Relaxed crystal structures

VOBr2 (Immm), relaxed in r2SCAN+rVV10:
{"group": "Immm", "cell": {"a": 3.583, "b": 3.598, "c": 12.855}, "sites": [["V", "2a", 0, 0, 0], ["O", "2b", 0, 0.5, 0.5], ["Br", "4j", 0.5, 0, 0.3604]]}

Sr2VO3Cl (P4/nmm), relaxed in r2SCAN+rVV10:
{"group": "P4/nmm", "origin": 2, "cell": {"a": 3.924, "c": 14.073}, "sites": [["V", "2c", 0.25, 0.25, 0.2154], ["O", "2c", 0.25, 0.25, 0.0779], ["O", "4f", 0.75, 0.25, 0.2316], ["Cl", "2c", 0.25, 0.25, 0.4233], ["Sr", "2c", 0.75, 0.75, 0.0936], ["Sr", "2c", 0.75, 0.75, 0.3445]]}

AgVOF5 (Imm2), relaxed in r2SCAN+rVV10:
{"group": "Imm2", "cell": {"a": 8.217, "b": 6.529, "c": 4.036}, "sites": [["V", "2a", 0, 0, 0.09], ["O", "2a", 0, 0, 0.4796], ["Ag", "2b", 0, 0.5, -0.0326], ["F", "2b", 0, 0.5, 0.468], ["F", "8e", 0.1493, 0.1946, -0.0087]]}

Fe4V2O11 (P321), relaxed in r2SCAN+rVV10:
{"group": "P321", "cell": {"a": 5.016, "c": 9.262}, "sites": [["Fe", "2c", 0, 0, 0.1502], ["Fe", "2d", "1/3", "2/3", 0.1023], ["V", "2d", "1/3", "2/3", 0.6891], ["O", "2d", "1/3", "2/3", 0.519], ["O", "3e", 0.3124, 0, 0], ["O", "6g", 0.0053, 0.6601, 0.2421]]}

FeVOF6 (P21), relaxed in r2SCAN+rVV10:
{"group": "P2_1", "cell": {"a": 3.854, "b": 5.167, "c": 12.373, "beta": 98.46}, "sites": [["Fe", "2a", 0.0517, 0.25, 0.111], ["V", "2a", 0.2482, 0.7589, 0.3325], ["O", "2a", 0.6527, 0.7539, 0.3226], ["F", "2a", 0.5529, 0.2496, 0.1128], ["F", "2a", 0.9888, 0.0549, 0.9779], ["F", "2a", 0.1128, 0.4623, 0.2406], ["F", "2a", 0.0918, 0.9324, 0.1932], ["F", "2a", 0.1984, 0.0553, 0.3916], ["F", "2a", 0.2229, 0.5683, 0.4447]]}

CoVOF6 (P1), relaxed in r2SCAN+rVV10:
{"group": "P1", "cell": {"a": 6.263, "b": 6.297, "c": 12.433, "alpha": 91.83, "beta": 96.71, "gamma": 107.72}, "sites": [["Co", "1a", 0, 0, 0], ["Co", "1a", 0.1872, 0.7152, 0.7845], ["Co", "1a", 0.5003, 0.5009, 0.9985], ["Co", "1a", 0.6898, 0.2154, 0.7848], ["V", "1a", 0.3285, 0.3825, 0.5719], ["V", "1a", 0.3606, 0.8205, 0.2172], ["V", "1a", 0.8269, 0.8913, 0.5609], ["V", "1a", 0.8441, 0.3378, 0.2184], ["O", "1a", 0.0045, 0.5829, 0.2077], ["O", "1a", 0.1444, 0.1815, 0.6151], ["O", "1a", 0.6065, 0.6809, 0.5401], ["O", "1a", 0.606, 0.9828, 0.208], ["F", "1a", 0.0022, 0.7545, 0.6567], ["F", "1a", 0.0195, 0.8183, 0.8712], ["F", "1a", 0.164, 0.5307, 0.5106], ["F", "1a", 0.2155, 0.8971, 0.0766], ["F", "1a", 0.2359, 0.9971, 0.2734], ["F", "1a", 0.2392, 0.2415, 0.9554], ["F", "1a", 0.3576, 0.5977, 0.7037], ["F", "1a", 0.3635, 0.5789, 0.1222], ["F", "1a", 0.3679, 0.6784, 0.9166], ["F", "1a", 0.3852, 0.2612, 0.4589], ["F", "1a", 0.3996, 0.0166, 0.7796], ["F", "1a", 0.4043, 0.6798, 0.3294], ["F", "1a", 0.5865, 0.3479, 0.6573], ["F", "1a", 0.6284, 0.432, 0.8753], ["F", "1a", 0.6327, 0.3869, 0.2827], ["F", "1a", 0.6359, 0.3232, 0.0821], ["F", "1a", 0.7361, 0.101, 0.5044], ["F", "1a", 0.7623, 0.7562, 0.0438], ["F", "1a", 0.7673, 0.9943, 0.6992], ["F", "1a", 0.7835, 0.0841, 0.9148], ["F", "1a", 0.9744, 0.1883, 0.121], ["F", "1a", 0.9782, 0.8551, 0.4585], ["F", "1a", 0.9824, 0.2503, 0.3266], ["F", "1a", 0.9815, 0.4082, 0.7875]]}

FeVOF6 (Cmc21), relaxed in r2SCAN+rVV10:
{"group": "Cmc2_1", "cell": {"a": 3.801, "b": 24.946, "c": 5.177}, "sites": [["Fe", "4a", 0, 0.0538, 0], ["V", "4a", 0, 0.1691, 0.4947], ["O", "4a", 0, 0.2215, 0.3324], ["F", "4a", 0, 0.012, 0.3154], ["F", "4a", 0, 0.0952, 0.7], ["F", "4a", 0, 0.1202, 0.2231], ["F", "4a", 0, 0.1943, 0.8055], ["F", "4a", 0, 0.3415, 0.0077], ["F", "4a", 0, 0.4436, 0.523]]}
